Relaxed point defects in CaHgMo2O8 (I-4)

Each is one defect in a periodic cell, named by the atoms that it adds and removes. Nearby atoms may have rearranged, and its site needn't be the most stable one. Unless it was free, the lattice is the bulk crystal's, which may come from another functional.

One interstitial H atom (Ca12HHg12Mo24O96, charge +1), loosely relaxed in r2SCAN+rVV10:
145
Lattice="7.816 7.816 5.645 7.816 -7.816 -5.645 -5.2107 5.2107 -11.2899" pbc="T T T"
O 1.769 -1.433 -15.95
O 4.405 -1.364 -15.089
Hg 2.599 -0.027 -14.111
O 3.956 -3.396 -13.126
O -1.245 1.798 -13.134
O 3.966 1.782 -13.129
O 1.264 0.783 -12.262
O 6.47 0.859 -12.284
O 3.975 -0.841 -12.221
Ca 7.831 2.647 -11.454
Mo 0.004 -0.004 -11.286
Mo 5.222 0.043 -11.315
Ca -2.594 2.602 -11.296
Ca 2.598 2.61 -11.305
Mo -0.004 5.207 -11.289
O 4.441 1.304 -10.357
O 4.408 -3.938 -10.341
O -0.797 1.26 -10.325
O 0.805 3.951 -10.328
O 6.02 3.95 -10.332
O -0.82 6.454 -10.316
O 4.407 6.461 -10.322
O 6.153 -1.035 -10.238
O 3.446 -1.248 -9.462
O 1.848 1.238 -9.454
O 3.379 3.974 -9.455
O 7.036 6.418 -9.456
O 7.009 -3.936 -9.449
O 8.526 3.763 -9.38
O -1.824 3.967 -9.436
O 1.808 6.475 -9.449
O 7.116 1.54 -9.339
H 7.679 2.352 -9.105
Hg 5.202 -2.626 -8.478
Mo 2.629 -0.013 -8.47
Mo 7.843 -0.047 -8.5
Hg 0.01 2.602 -8.473
Hg 10.482 2.615 -8.467
Mo -2.602 5.22 -8.451
Mo 2.594 5.226 -8.462
Mo 7.798 5.159 -8.473
Hg 0.01 7.81 -8.482
Hg 5.217 7.812 -8.468
Hg 5.098 2.651 -8.432
O 6.58 -6.001 -7.486
O 1.371 -0.799 -7.493
O 6.585 -0.757 -7.522
O 9.055 0.691 -7.498
O 3.877 0.792 -7.488
O 1.342 4.425 -7.486
O 6.539 4.433 -7.47
O 9.063 5.933 -7.507
O -1.366 6.027 -7.452
O 3.849 6.012 -7.479
O 1.382 9.614 -7.516
O 6.566 -3.41 -6.617
O 3.877 -1.794 -6.622
O 9.068 -1.823 -6.603
O 1.356 1.797 -6.608
O 6.562 1.806 -6.571
O 11.763 1.792 -6.61
O -1.356 3.423 -6.617
O 3.842 3.434 -6.585
O 9.059 3.35 -6.598
O 1.346 6.996 -6.6
O 6.568 7.003 -6.606
O 3.853 8.636 -6.597
Mo 2.622 -2.611 -5.654
Ca 0.009 0 -5.654
Mo -2.607 2.611 -5.654
Ca -0.006 5.203 -5.653
Mo 7.823 -2.632 -5.63
Ca 5.212 0.001 -5.629
Ca 10.436 -0.024 -5.62
Mo 2.594 2.604 -5.625
Mo 7.808 2.592 -5.59
Ca 5.205 5.22 -5.625
Ca 10.41 5.193 -5.637
Mo 2.603 7.812 -5.643
O 8.627 -3.9 -4.676
O 1.808 -1.357 -4.693
O 7 -1.365 -4.695
O 3.419 1.346 -4.679
O 8.632 1.316 -4.66
O 1.778 3.857 -4.665
O 7.006 3.878 -4.657
O 3.407 6.559 -4.677
O 8.639 6.559 -4.683
O 1.743 9.024 -4.657
O 3.399 11.747 -4.708
O 6.013 -3.876 -3.811
O 4.421 -1.368 -3.811
O 9.609 -1.392 -3.826
O 0.795 1.365 -3.814
O 6.018 1.359 -3.805
O 11.227 1.351 -3.81
O 4.419 3.849 -3.799
O 9.628 3.836 -3.811
O 0.813 6.501 -3.773
O 6.005 6.579 -3.806
O 4.407 9.068 -3.809
Mo 5.214 -2.622 -2.833
Mo 10.414 -2.625 -2.836
Hg 2.616 -0.002 -2.829
Hg 7.812 -0.017 -2.817
Hg 13.035 0.016 -2.844
Mo 0.002 2.617 -2.834
Mo 5.22 2.602 -2.813
Mo 10.423 2.592 -2.82
Hg 2.647 5.178 -2.799
Hg 7.823 5.21 -2.818
Mo 5.21 7.821 -2.819
O 11.662 -1.787 -1.884
O 6.461 -1.828 -1.848
O 3.97 1.803 -1.837
O 9.179 1.797 -1.835
O 1.251 3.392 -1.842
O 6.468 3.396 -1.83
O 11.674 3.386 -1.84
O 3.961 7.023 -1.837
O 6.459 8.619 -1.841
O 3.956 -0.817 -0.963
O 9.168 -0.82 -0.968
O 14.388 -0.812 -0.996
O 1.274 0.82 -0.962
O 6.464 0.805 -0.959
O 11.684 0.803 -0.96
O 3.973 4.387 -0.959
O 9.186 4.395 -0.973
O 6.473 6.026 -0.972
Mo 0.015 -0.011 -0.027
Mo 10.422 -0.004 -0.004
Ca 2.615 2.597 0
Ca 7.83 2.601 -0.005
Ca 13.033 2.592 -0.003
Mo 5.228 5.208 -0.003
O 6.044 3.96 0.962
O 11.251 3.95 0.954
O 4.41 6.459 0.958
O 6.029 9.182 0.955
O 3.405 3.951 1.83
O 8.639 3.963 1.821
O 7.04 6.464 1.822
Mo 7.841 5.213 2.796
O 9.08 6.009 3.791

One interstitial H atom (Ca5HHg5Mo10O40, charge +1), loosely relaxed in HSE06:
61
Lattice="-7.816 -2.6053 5.645 -7.816 -2.6053 -5.645 2.6053 -7.816 5.645" pbc="T T T"
Hg -7.778 -5.22 -2.833
Mo -5.242 -2.582 -2.799
O -6.481 -3.393 -1.846
O -4.003 -1.811 -1.81
O -11.688 -5.987 -0.954
O -6.463 -6.009 -0.985
O -3.972 -4.393 -0.954
O -9.196 -4.446 -0.929
Ca -7.811 -7.783 -0.18
Mo -10.439 -5.225 0.028
Mo -5.217 -5.22 -0.021
Ca -7.818 -2.636 0.032
Ca -2.604 -2.608 0.002
O -14.859 -6.458 0.926
O -4.448 -6.475 0.925
O -6.044 -9.217 0.956
O -9.649 -6.491 0.963
O -11.235 -3.958 0.968
O -6.045 -4.036 0.979
O -1.851 -6.409 1.816
O -8.599 -4.046 1.835
O -3.443 -3.944 1.837
O -3.419 -9.151 1.876
O -7.123 -6.676 1.926
O -12.287 -6.417 1.853
O -1.813 -1.305 1.881
O -8.504 -8.893 1.951
H -7.943 -8.071 2.171
Mo -7.8 -10.468 2.79
Hg -10.537 -7.779 2.846
Hg -5.162 -7.811 2.838
Mo -7.848 -5.287 2.818
Mo -2.631 -5.186 2.8
Hg -5.229 -2.645 2.819
O -9.05 -11.167 3.753
O -6.595 -9.755 3.782
O -11.762 -9.639 3.776
O -9.103 -5.991 3.806
O -3.856 -5.989 3.783
O -6.609 -4.515 3.779
O -1.385 -4.396 3.753
O -1.356 -6.971 4.629
O -11.774 -12.241 4.669
O -9.055 -8.605 4.74
O -3.84 -8.643 4.714
O -6.578 -7.108 4.709
O -9.085 -3.407 4.676
Mo -2.589 -7.77 5.604
Ca -5.228 -5.211 5.634
Ca -10.428 -10.425 5.654
Mo -7.82 -7.84 5.714
O -7.008 -9.108 6.648
O -8.598 -6.545 6.629
O -3.358 -6.519 6.551
O -1.671 -8.833 6.674
O -4.347 -9.09 7.482
O -5.944 -6.622 7.467
Mo -5.165 -7.852 8.444
Hg -7.823 -10.45 8.453
O -6.408 -8.622 9.419
Mo -5.223 -10.425 11.261

One interstitial H atom (Ca5HHg5Mo10O40, atomic moments summing to 0.8 μB), loosely relaxed in HSE06:
61
Lattice="-7.816 -2.6053 5.645 -7.816 -2.6053 -5.645 2.6053 -7.816 5.645" pbc="T T T"
Hg -7.782 -5.217 -2.833
Mo -5.237 -2.584 -2.796
O -6.473 -3.401 -1.839
O -4.002 -1.802 -1.805
O -6.46 -6.023 -0.975
O -11.688 -6.005 -0.942
O -9.191 -4.434 -0.92
O -3.972 -4.381 -0.943
Ca -7.813 -7.783 -0.179
Mo -10.437 -5.227 0.024
Mo -5.215 -5.221 -0.018
Ca -7.82 -2.637 0.03
Ca -2.605 -2.605 0.007
O -6.057 -9.212 0.944
O -14.844 -6.46 0.916
O -4.435 -6.479 0.918
O -9.642 -6.495 0.952
O -11.245 -3.96 0.954
O -6.06 -4.039 0.969
O -1.841 -6.413 1.814
O -8.609 -4.047 1.831
O -3.445 -3.96 1.827
O -3.418 -9.166 1.867
O -7.129 -6.663 1.917
O -12.278 -6.419 1.852
O -1.801 -1.298 1.871
O -8.499 -8.891 1.95
H -7.944 -8.069 2.176
Mo -7.793 -10.467 2.794
Hg -10.534 -7.779 2.847
Hg -5.168 -7.82 2.838
Mo -7.851 -5.282 2.821
Mo -2.629 -5.191 2.799
Hg -5.225 -2.637 2.818
O -9.043 -11.179 3.759
O -6.582 -9.742 3.785
O -11.769 -9.632 3.779
O -9.103 -5.995 3.813
O -3.851 -6 3.786
O -6.609 -4.502 3.779
O -1.391 -4.392 3.76
O -1.358 -6.959 4.642
O -11.78 -12.224 4.682
O -3.833 -8.658 4.727
O -9.057 -8.618 4.743
O -6.585 -7.085 4.719
O -9.083 -3.419 4.685
Mo -2.588 -7.771 5.609
Ca -5.229 -5.211 5.631
Ca -10.426 -10.429 5.65
Mo -7.824 -7.839 5.709
O -3.371 -6.521 6.546
O -7 -9.106 6.633
O -8.615 -6.549 6.621
O -1.659 -8.835 6.668
O -4.353 -9.077 7.473
O -5.956 -6.621 7.463
Mo -5.172 -7.849 8.445
Hg -7.824 -10.45 8.453
O -6.412 -8.628 9.421
Mo -5.225 -10.425 11.264

One interstitial H atom (Ca5HHg5Mo10O40, charge -1), loosely relaxed in HSE06:
61
Lattice="-7.816 -2.6053 5.645 -7.816 -2.6053 -5.645 2.6053 -7.816 5.645" pbc="T T T"
H -8.877 -4.06 -3.543
Mo -5.233 -2.605 -2.823
Hg -7.645 -5.422 -2.704
O -6.395 -3.388 -1.784
O -3.977 -1.844 -1.85
O -11.745 -6.032 -0.923
O -9.283 -4.378 -0.923
O -3.926 -4.438 -0.9
O -6.374 -6.105 -0.818
Ca -7.857 -7.828 0.011
Mo -10.485 -5.227 0.018
Ca -7.803 -2.66 0.014
Ca -2.625 -2.623 -0.025
Mo -5.157 -5.228 0.08
O -6.058 -9.139 0.89
O -9.645 -6.466 0.949
O -14.91 -6.389 0.871
O -4.328 -6.453 1.04
O -11.297 -3.999 0.989
O -6.012 -3.987 0.988
O -1.79 -6.495 1.843
O -8.616 -4.01 1.838
O -3.4 -3.974 1.846
O -1.947 -1.128 1.793
O -3.449 -9.185 1.858
O -8.672 -9.116 1.914
O -12.306 -6.492 1.852
O -7.042 -6.481 1.867
Hg -10.509 -7.798 2.822
Hg -5.211 -7.845 2.813
Mo -2.635 -5.261 2.796
Mo -7.843 -5.242 2.826
Hg -5.202 -2.651 2.827
Mo -7.95 -10.311 2.961
O -9.14 -11.244 3.839
O -6.554 -9.659 3.788
O -11.755 -9.643 3.808
O -9.075 -6.04 3.8
O -3.867 -6.029 3.795
O 1.357 -6.033 3.799
O -6.619 -4.459 3.815
O -1.466 -4.498 3.843
O -11.809 -12.18 4.63
O -8.972 -8.781 4.589
O -9.122 -3.426 4.646
O -3.876 -8.657 4.697
O -6.553 -7.057 4.698
O -1.35 -7.043 4.718
Mo -7.801 -7.898 5.607
Mo -2.622 -7.844 5.63
Ca -5.25 -5.236 5.649
Ca -10.452 -10.452 5.68
O -8.668 -6.686 6.505
O -6.998 -9.137 6.565
O -1.806 -9.069 6.59
O -3.414 -6.583 6.558
O -4.39 -9.132 7.497
O -5.922 -6.722 7.456
Hg -7.836 -10.433 8.456
Mo -5.155 -7.899 8.5
Mo -5.271 -10.375 11.201
